Relaxed crystal structures

RbPrTa2O7 (P4/mmm), relaxed in r2SCAN:
{"group": "P4/mmm", "cell": {"a": 3.871, "c": 11.21}, "sites": [["Rb", "1a", 0, 0, 0], ["Pr", "1b", 0, 0, 0.5], ["Ta", "2h", 0.5, 0.5, 0.2979], ["O", "1d", 0.5, 0.5, 0.5], ["O", "2h", 0.5, 0.5, 0.1384], ["O", "4i", 0, 0.5, 0.337]]}

Ag2BiTaO6 (R-3), relaxed in r2SCAN:
{"group": "R-3", "cell": {"a": 5.612, "c": 13.988}, "sites": [["Ag", "6c", 0, 0, 0.2509], ["Bi", "3a", 0, 0, 0], ["Ta", "3b", 0, 0, 0.5], ["O", "18f", 0.0108, 0.4217, 0.2477]]}

TaNbO4I2 (Pm), relaxed in r2SCAN:
{"group": "Pm", "cell": {"a": 3.877, "b": 3.784, "c": 10.979, "beta": 100.23}, "sites": [["Ta", "1a", 0.079, 0, 0.1287], ["O", "1a", 0.5764, 0, 0.141], ["O", "1a", 0.9763, 0, 0.9389], ["I", "1a", 0.8365, 0, 0.6603], ["Nb", "1b", 0.9003, 0.5, 0.8714], ["O", "1b", 0.4299, 0.5, 0.8576], ["O", "1b", 0.0326, 0.5, 0.0623], ["I", "1b", 0.176, 0.5, 0.3399]]}

TaNbO4I2 (P21/m), relaxed in r2SCAN:
{"group": "P2_1/m", "cell": {"a": 7.759, "b": 3.782, "c": 10.987, "beta": 100.2}, "sites": [["Nb", "2e", 0.0471, 0.25, 0.1286], ["Ta", "2e", 0.5465, 0.25, 0.1284], ["O", "2e", 0.2867, 0.25, 0.1414], ["O", "2e", 0.7868, 0.25, 0.1413], ["O", "2e", 0.9863, 0.25, 0.9379], ["O", "2e", 0.4863, 0.25, 0.9386], ["I", "2e", 0.9151, 0.25, 0.6596], ["I", "2e", 0.4158, 0.25, 0.6613]]}

TaWO5I (Cm), relaxed in r2SCAN:
{"group": "Cm", "cell": {"a": 19.145, "b": 3.707, "c": 3.867, "beta": 100.98}, "sites": [["Ta", "2a", 0.0722, 0, 0.085], ["O", "2a", 0.0736, 0, 0.5768], ["O", "2a", 0.9485, 0, 0.9467], ["O", "2a", 0.5335, 0, 0.0346], ["I", "2a", 0.6921, 0, 0.1883], ["W", "2a", 0.4183, 0, 0.8636], ["O", "2a", 0.4268, 0, 0.4119], ["O", "2a", 0.3281, 0, 0.8241]]}

TaNbO4I2 (P21/m), relaxed in r2SCAN:
{"group": "P2_1/m", "cell": {"a": 21.621, "b": 3.783, "c": 3.877, "beta": 90.03}, "sites": [["Nb", "2e", 0.0643, 0.25, 0.0391], ["O", "2e", 0.9689, 0.25, 0.0054], ["O", "2e", 0.0713, 0.25, 0.5028], ["I", "2e", 0.8299, 0.25, 0.0019], ["Ta", "2e", 0.5643, 0.25, 0.4882], ["O", "2e", 0.4693, 0.25, 0.4986], ["O", "2e", 0.5703, 0.25, -0.0009], ["I", "2e", 0.3304, 0.25, 0.4987]]}

TaO2Te (P21/m), relaxed in r2SCAN:
{"group": "P2_1/m", "cell": {"a": 7.52, "b": 3.835, "c": 11.171, "beta": 99.64}, "sites": [["Ta", "2e", 0.0329, 0.25, 0.1254], ["Ta", "2e", 0.5299, 0.25, 0.1255], ["O", "2e", 0.2928, 0.25, 0.1715], ["O", "2e", 0.7825, 0.25, 0.1305], ["O", "2e", 0.9706, 0.25, 0.9386], ["O", "2e", 0.4979, 0.25, 0.9385], ["Te", "2e", 0.9822, 0.25, 0.666], ["Te", "2e", 0.3506, 0.25, 0.665]]}

Ta2O4TeI (Pm), relaxed in r2SCAN:
{"group": "Pm", "cell": {"a": 7.602, "b": 3.813, "c": 11.126, "beta": 99.88}, "sites": [["Ta", "1a", 0.032, 0, 0.1266], ["Ta", "1a", 0.5269, 0, 0.1256], ["O", "1a", 0.291, 0, 0.1731], ["O", "1a", 0.7781, 0, 0.1224], ["Te", "1b", 0.0137, 0.5, 0.3348], ["Te", "1b", 0.6482, 0.5, 0.3341], ["O", "1b", 0.0341, 0.5, 0.0613], ["O", "1b", 0.491, 0.5, 0.0604], ["Ta", "1b", 0.9677, 0.5, 0.8743], ["Ta", "1b", 0.4633, 0.5, 0.8731], ["O", "1b", 0.2092, 0.5, 0.8489], ["O", "1b", 0.7134, 0.5, 0.8649], ["O", "1a", 0.9913, 0, 0.9397], ["O", "1a", 0.4731, 0, 0.9386], ["I", "1a", 0.9103, 0, 0.6665], ["I", "1a", 0.416, 0, 0.6646]]}

Ta2O4TeI (Cm), relaxed in r2SCAN:
{"group": "Cm", "cell": {"a": 7.604, "b": 7.593, "c": 11.181, "beta": 99.8}, "sites": [["Ta", "4b", 0.2825, 0.25, 0.126], ["O", "4b", 0.038, 0.2856, 0.1478], ["Te", "2a", 0.2677, 0, 0.3363], ["Te", "2a", 0.9026, 0, 0.3363], ["O", "2a", 0.2436, 0, 0.0598], ["O", "2a", 0.7883, 0, 0.0598], ["Ta", "2a", 0.218, 0, 0.8737], ["Ta", "2a", 0.7207, 0, 0.8736], ["O", "2a", 0.964, 0, 0.8517], ["O", "2a", 0.4665, 0, 0.8624], ["O", "4b", 0.236, 0.2499, 0.9397], ["I", "4b", 0.1675, 0.2508, 0.6664]]}

Ta2O4TeI (Cm), relaxed in r2SCAN:
{"group": "Cm", "cell": {"a": 23.026, "b": 3.837, "c": 7.553, "beta": 99.43}, "sites": [["Ta", "2a", 0.0644, 0, 0.282], ["Ta", "2a", 0.0644, 0, 0.7806], ["O", "2a", 0.5704, 0, 0.3016], ["O", "2a", 0.5702, 0, 0.7669], ["Te", "2a", 0.1869, 0, 0.2804], ["Te", "2a", 0.1868, 0, 0.9046], ["O", "2a", 0.0381, 0, 0.0182], ["O", "2a", 0.0353, 0, 0.5167], ["Ta", "2a", 0.9415, 0, 0.9699], ["Ta", "2a", 0.9423, 0, 0.4704], ["O", "2a", 0.4377, 0, 0.968], ["O", "2a", 0.4358, 0, 0.4674], ["O", "2a", 0.9727, 0, 0.2341], ["O", "2a", 0.9725, 0, 0.7368], ["I", "2a", 0.8419, 0, 0.1694], ["I", "2a", 0.8412, 0, 0.6711]]}
